Relaxed surfaces of Mn3WO6 (R-3)

Miller indices refer to the conventional cell with roughly a = 8.9 Å, c = 10.5 Å. A slab's termination, or an adsorbate's site, needn't be the most stable one. Unless it was free, the lattice is the bulk crystal's, which may come from another functional.

A (01-12) slab with NH3 added as an adsorbate (H3Mn12NO24W4, net moment 20 μB), relaxed in r2SCAN+U with the first 13 atoms held:
44
Lattice="6.2148 0 0 0.0044 8.8773 0 0 0 22.4001" pbc="T T F"
O 6.043 7.788 6.216
O 3.315 3.409 6.266
Mn 4.397 6.698 6.472
Mn 5.405 3.497 6.651
O 5.334 1.528 6.757
O 2.492 6.043 6.753
Mn 3.261 1.445 7.163
O 0.939 3.842 7.624
W 2.691 4.471 7.705
O 4 8.347 7.674
W 5.947 8.871 7.674
O 1.476 0.672 7.815
O 4.665 5.081 7.761
O 3.204 2.916 8.818
O 0.302 7.387 8.854
Mn 2.453 7.668 8.943
Mn 0.053 5.343 9.079
O 2.313 5.422 9.34
O 5.536 0.816 9.446
Mn 1.205 2.078 9.559
Mn 4.315 2.241 10.398
Mn 5.521 7.891 10.704
O 2.541 1.156 10.782
O 3.382 7.583 10.849
O 5.431 5.638 10.911
O 0.028 2.998 10.994
Mn 3.151 5.549 11.196
O 0.884 8.336 11.969
O 3.998 3.804 12.218
W 2.896 0.019 12.311
O 1.466 5.043 12.34
O 4.635 0.524 12.439
W 5.778 4.443 12.423
Mn 0.243 1.414 12.534
Mn 0.917 6.861 13.337
O 2.209 1.379 13.398
Mn 2.349 3.423 13.484
O 2.794 7.527 13.547
O 0.138 3.162 13.644
O 5.48 5.753 13.654
H 3.328 5.635 14.658
N 3.17 4.713 15.079
H 4.092 4.401 15.368
H 2.619 4.847 15.919

A (01-12) slab with NH3 added as an adsorbate (H3Mn12NO24W4, net moment 20 μB), relaxed in r2SCAN+U with the first 13 atoms held:
44
Lattice="6.2148 0 0 0.0044 8.8773 0 0 0 22.4001" pbc="T T F"
O 6.043 7.788 6.216
O 3.315 3.409 6.266
Mn 4.397 6.698 6.472
Mn 5.405 3.497 6.651
O 5.334 1.528 6.757
O 2.492 6.043 6.753
Mn 3.261 1.445 7.163
O 0.939 3.842 7.624
W 2.691 4.471 7.705
O 4 8.347 7.674
W 5.947 8.871 7.674
O 1.476 0.672 7.815
O 4.665 5.081 7.761
Mn 2.369 7.563 8.705
O 3.176 2.883 8.811
O 0.233 7.388 8.872
Mn 6.155 5.302 9.224
O 2.355 5.434 9.328
O 5.564 0.89 9.46
Mn 1.139 2.193 9.536
Mn 4.323 2.28 10.403
O 6.083 3.582 10.479
O 3.03 7.876 10.67
Mn 5.574 8.067 10.757
O 2.281 1.594 11.129
O 5.231 5.981 11.081
Mn 3.115 5.774 11.198
O 4.539 0.64 12.207
O 3.969 3.856 12.152
O 1.451 5.028 12.187
O 0.804 8.312 12.238
W 2.793 0.033 12.266
W 5.723 4.484 12.295
Mn 2.178 3.025 12.701
O 0.104 2.942 13.154
Mn 1.133 6.663 13.43
O 3.004 7.423 13.357
Mn 0.009 0.93 13.459
O 2.216 1.165 13.692
O 5.664 5.602 13.73
H 4.652 8.021 14.737
H 4.088 0.62 15.034
N 4.948 0.069 15.052
H 5.255 8.869 16.015
